Relaxed structures: Fm-3m Pt(110) on C2/m Hf2Te(001)

8 cells of Pt(110) on 3 of Hf2Te(001), with [1-12] along [1-30]; the film is strained by +0.7% and −3.7% in the plane and +3.0% along its normal. The learned potential PET-MAD placed the film on the substrate, for up to three pairs of terminations. DFT then relaxed up to 6 Å on each side of the interface, with the rest of the substrate held and the rest of the film rigid, and the same atoms of each slab alone.

The interface (Hf48Pt72Te24), relaxed in r2SCAN+rVV10:
144
Lattice="-5.6021 -7.5784 0 5.6021 -7.5784 0 0 0 44.8" pbc="T T F"
Te 0 -13.094 6.904
Te -1.867 -5.516 6.904
Te 1.868 -5.516 6.904
Hf -1.869 -10.977 7.3
Hf 1.865 -10.977 7.3
Hf -0.002 -3.398 7.3
Te -3.733 -8.817 7.586
Te 0.001 -8.817 7.586
Te 3.736 -8.817 7.586
Hf -3.735 -6.247 9.118
Hf 0 -6.247 9.118
Hf 3.735 -6.247 9.118
Hf -0.001 -11.352 9.562
Hf -1.868 -3.774 9.562
Hf 1.866 -3.774 9.562
Hf -1.867 -8.895 9.917
Hf 1.868 -8.895 9.917
Hf 0 -1.317 9.917
Hf 0 -13.929 11.475
Hf -1.867 -6.351 11.475
Hf 1.867 -6.351 11.475
Hf -1.867 -11.478 11.876
Hf 1.867 -11.478 11.876
Hf 0 -3.9 11.876
Hf -3.735 -9.036 12.282
Hf 0 -9.036 12.282
Hf 3.735 -9.036 12.282
Te -3.735 -6.419 13.736
Te 0 -6.419 13.736
Te 3.735 -6.419 13.736
Hf 0 -11.891 14.449
Te -1.867 -9.675 14.424
Te 1.867 -9.675 14.424
Hf -1.867 -4.313 14.449
Hf 1.867 -4.313 14.449
Te 0 -2.097 14.424
Te 0 -13.209 17.02
Hf -1.867 -10.993 16.995
Hf 1.867 -10.993 16.995
Te -1.867 -5.63 17.02
Te 1.867 -5.63 17.02
Hf 0 -3.414 16.995
Te -3.735 -8.887 17.707
Te 0 -8.887 17.707
Te 3.735 -8.887 17.707
Hf -3.735 -6.27 19.161
Hf 0 -6.27 19.161
Hf 3.735 -6.27 19.161
Hf 0 -11.406 19.568
Hf -1.867 -3.828 19.568
Hf 1.867 -3.828 19.568
Hf -1.867 -8.955 19.969
Hf 1.867 -8.955 19.969
Hf 0 -1.376 19.969
Hf 0.02 -13.864 21.545
Hf -1.888 -6.285 21.545
Hf 1.867 -6.288 21.483
Hf -1.888 -11.409 21.937
Hf 0.02 -3.83 21.936
Hf 1.867 -11.436 21.994
Hf -3.735 -8.891 22.235
Hf 0.037 -8.956 22.278
Hf 3.696 -8.956 22.277
Te 0.053 -6.347 23.686
Te 3.679 -6.347 23.687
Te -3.735 -6.243 23.921
Te -1.896 -9.503 24.24
Te 0.026 -1.923 24.24
Te 1.866 -9.754 24.416
Hf 1.865 -4.204 25.122
Hf -0.279 -11.913 25.203
Hf -1.591 -4.332 25.203
Pt 0.398 -6.132 26.279
Pt 3.329 -6.133 26.279
Pt 0.504 -13.999 26.484
Pt -2.382 -6.418 26.48
Pt -2.286 -10.057 26.706
Pt 0.506 -9.939 26.732
Pt 3.219 -9.94 26.733
Pt 0.409 -2.479 26.706
Pt -0.875 -12 27.946
Pt 1.861 -12.002 27.935
Pt 1.862 -7.9 27.906
Pt -1.003 -4.422 27.945
Pt 1.862 -4.426 27.913
Pt -0.902 -8.048 28.004
Pt 4.626 -8.05 28.005
Pt -3.739 -8.175 28.073
Pt 0.476 -13.827 29.437
Pt -2.319 -10.082 29.446
Pt 0.475 -10.014 29.447
Pt 3.248 -10.014 29.447
Pt -2.355 -6.248 29.437
Pt 0.449 -6.191 29.421
Pt 3.274 -6.191 29.421
Pt 0.441 -2.504 29.446
Pt 1.861 -11.923 30.834
Pt -0.939 -8.13 30.837
Pt 1.861 -8.109 30.814
Pt 4.661 -8.131 30.837
Pt -0.923 -11.937 30.854
Pt -3.741 -8.155 30.857
Pt -0.957 -4.359 30.853
Pt 1.861 -4.364 30.851
Pt 0.461 -13.824 32.286
Pt -2.34 -10.035 32.286
Pt 0.461 -10.035 32.286
Pt 3.262 -10.035 32.286
Pt -2.34 -6.245 32.286
Pt 0.461 -6.245 32.286
Pt 3.262 -6.245 32.286
Pt 0.461 -2.456 32.286
Pt -0.939 -11.929 33.697
Pt 1.862 -11.929 33.697
Pt -3.74 -8.14 33.697
Pt -0.939 -8.14 33.697
Pt 1.862 -8.14 33.697
Pt 4.663 -8.14 33.697
Pt -0.939 -4.35 33.697
Pt 1.862 -4.35 33.697
Pt 0.463 -13.823 35.139
Pt -2.338 -10.033 35.139
Pt 0.463 -10.033 35.139
Pt 3.264 -10.033 35.139
Pt -2.338 -6.244 35.139
Pt 0.463 -6.244 35.139
Pt 3.264 -6.244 35.139
Pt 0.463 -2.455 35.139
Pt -0.936 -11.929 36.634
Pt 1.865 -11.929 36.634
Pt -3.737 -8.139 36.634
Pt -0.936 -8.139 36.634
Pt 1.865 -8.139 36.634
Pt 4.666 -8.139 36.634
Pt -0.936 -4.35 36.634
Pt 1.865 -4.35 36.634
Pt 0.468 -13.823 37.9
Pt -2.333 -10.034 37.9
Pt 0.468 -10.034 37.9
Pt 3.269 -10.034 37.9
Pt -2.333 -6.245 37.9
Pt 0.468 -6.245 37.9
Pt 3.269 -6.245 37.9
Pt 0.468 -2.455 37.9

The strained slab of Fm-3m Pt(110) alone (Pt72), relaxed in r2SCAN+rVV10:
72
Lattice="-5.6021 -7.5784 0 5.6021 -7.5784 0 0 0 25.6" pbc="T T F"
Pt 0.46 -13.853 7.232
Pt -2.341 -10.064 7.232
Pt 0.46 -10.064 7.232
Pt 3.261 -10.064 7.232
Pt -2.341 -6.275 7.232
Pt 0.46 -6.275 7.232
Pt 3.261 -6.275 7.232
Pt 0.46 -2.486 7.232
Pt -0.941 -11.959 8.486
Pt 1.86 -11.959 8.486
Pt -3.742 -8.169 8.486
Pt -0.941 -8.169 8.486
Pt 1.86 -8.169 8.486
Pt 4.661 -8.169 8.486
Pt -0.941 -4.38 8.486
Pt 1.86 -4.38 8.486
Pt 0.459 -13.853 9.996
Pt -2.342 -10.064 9.996
Pt 0.459 -10.064 9.996
Pt 3.26 -10.064 9.996
Pt -2.342 -6.275 9.996
Pt 0.459 -6.275 9.996
Pt 3.26 -6.275 9.996
Pt 0.459 -2.486 9.996
Pt -0.942 -11.959 11.376
Pt 1.859 -11.959 11.376
Pt -3.743 -8.169 11.376
Pt -0.942 -8.169 11.376
Pt 1.859 -8.17 11.376
Pt 4.66 -8.169 11.376
Pt -0.942 -4.38 11.376
Pt 1.859 -4.38 11.376
Pt 0.458 -13.853 12.805
Pt -2.343 -10.064 12.805
Pt 0.458 -10.064 12.805
Pt 3.259 -10.064 12.805
Pt -2.343 -6.275 12.805
Pt 0.458 -6.275 12.805
Pt 3.259 -6.275 12.805
Pt 0.458 -2.486 12.805
Pt -0.941 -11.958 14.215
Pt 1.86 -11.958 14.215
Pt -3.742 -8.169 14.215
Pt -0.941 -8.169 14.215
Pt 1.86 -8.169 14.215
Pt 4.661 -8.169 14.215
Pt -0.941 -4.38 14.215
Pt 1.86 -4.38 14.215
Pt 0.46 -13.852 15.658
Pt -2.341 -10.063 15.658
Pt 0.46 -10.063 15.658
Pt 3.261 -10.063 15.658
Pt -2.341 -6.274 15.658
Pt 0.46 -6.274 15.658
Pt 3.261 -6.274 15.658
Pt 0.46 -2.484 15.658
Pt -0.938 -11.958 17.153
Pt 1.863 -11.958 17.153
Pt -3.739 -8.169 17.153
Pt -0.938 -8.169 17.153
Pt 1.863 -8.169 17.153
Pt 4.664 -8.169 17.153
Pt -0.938 -4.38 17.153
Pt 1.863 -4.38 17.153
Pt 0.465 -13.852 18.419
Pt -2.336 -10.063 18.419
Pt 0.466 -10.063 18.419
Pt 3.267 -10.063 18.419
Pt -2.336 -6.274 18.419
Pt 0.465 -6.274 18.419
Pt 3.266 -6.274 18.419
Pt 0.465 -2.485 18.419
